Relaxed structures: Sr2HfPtO6

Biaxial strain was applied to Sr2HfPtO6 in the (001) plane. Positive strain is tensile. Indices refer to the conventional cell of the ordered crystal (C2/m). The atoms and the rest of the lattice relaxed, so that the only stress is the imposed one.

Sr2HfPtO6 (C2/m), -1.5% biaxial strain in the (001) plane, relaxed in r2SCAN:
{"group": "C2/m", "cell": {"a": 9.674, "b": 5.574, "c": 5.759, "beta": 124.77}, "sites": [["Hf", "2d", 0, 0.5, 0.5], ["O", "4i", 0.2458, 0, 0.3127], ["O", "8j", 0.0344, 0.2476, 0.7868], ["Pt", "2a", 0, 0, 0], ["Sr", "4i", 0.2449, 0.5, 0.2393]]}

Sr2HfPtO6 (C2/m), -1.5% biaxial strain in the (001) plane, relaxed in PBEsol:
{"group": "C2/m", "cell": {"a": 9.627, "b": 5.546, "c": 5.741, "beta": 124.75}, "sites": [["Hf", "2d", 0, 0.5, 0.5], ["O", "4i", 0.2454, 0, 0.3156], ["O", "8j", 0.0364, 0.2475, 0.789], ["Pt", "2a", 0, 0, 0], ["Sr", "4i", 0.2444, 0.5, 0.2379]]}

Sr2HfPtO6 (C2/m), +1.5% biaxial strain in the (001) plane, relaxed in r2SCAN:
{"group": "C2/m", "cell": {"a": 9.749, "b": 5.744, "c": 5.691, "beta": 124.35}, "sites": [["Hf", "2d", 0, 0.5, 0.5], ["O", "4i", 0.248, 0, 0.1898], ["O", "8j", 0.0325, 0.2465, 0.2793], ["Pt", "2a", 0, 0, 0], ["Sr", "4i", 0.2477, 0, 0.7435]]}

Sr2HfPtO6 (C2/m), +1.5% biaxial strain in the (001) plane, relaxed in PBEsol:
{"group": "C2/m", "cell": {"a": 9.703, "b": 5.714, "c": 5.666, "beta": 124.37}, "sites": [["Hf", "2d", 0, 0.5, 0.5], ["O", "4i", 0.2478, 0, 0.1862], ["O", "8j", 0.0348, 0.2462, 0.2812], ["Pt", "2a", 0, 0, 0], ["Sr", "4i", 0.2477, 0, 0.7424]]}

Sr2HfPtO6 (C2/m), +3% biaxial strain in the (001) plane, relaxed in r2SCAN:
{"group": "C2/m", "cell": {"a": 9.656, "b": 5.829, "c": 5.663, "beta": 123.01}, "sites": [["Hf", "2d", 0, 0.5, 0.5], ["O", "4i", 0.2489, 0, 0.1945], ["O", "8j", 0.0317, 0.246, 0.2782], ["Pt", "2a", 0, 0, 0], ["Sr", "4i", 0.2439, 0, 0.7404]]}

Sr2HfPtO6 (C2/m), +3% biaxial strain in the (001) plane, relaxed in PBEsol:
{"group": "C2/m", "cell": {"a": 9.604, "b": 5.799, "c": 5.634, "beta": 122.99}, "sites": [["Hf", "2d", 0, 0.5, 0.5], ["O", "4i", 0.2488, 0, 0.191], ["O", "8j", 0.0341, 0.2456, 0.2802], ["Pt", "2a", 0, 0, 0], ["Sr", "4i", 0.2435, 0, 0.7389]]}

Sr2HfPtO6 (C2/m), +3% biaxial strain in the (001) plane, other dimensions held, relaxed in r2SCAN:
{"group": "C2/m", "cell": {"a": 9.882, "b": 5.829, "c": 5.782, "beta": 124.37}, "sites": [["Hf", "2d", 0, 0.5, 0.5], ["O", "4i", 0.2482, 0, 0.1932], ["O", "8j", 0.0305, 0.2466, 0.2776], ["Pt", "2a", 0, 0, 0], ["Sr", "4i", 0.2476, 0, 0.744]]}

Sr2HfPtO6 (C2/m), +3% biaxial strain in the (001) plane, other dimensions held, relaxed in PBEsol:
{"group": "C2/m", "cell": {"a": 9.842, "b": 5.799, "c": 5.76, "beta": 124.43}, "sites": [["Hf", "2d", 0, 0.5, 0.5], ["O", "4i", 0.2479, 0, 0.1893], ["O", "8j", 0.0329, 0.2462, 0.2796], ["Pt", "2a", 0, 0, 0], ["Sr", "4i", 0.2477, 0, 0.7427]]}
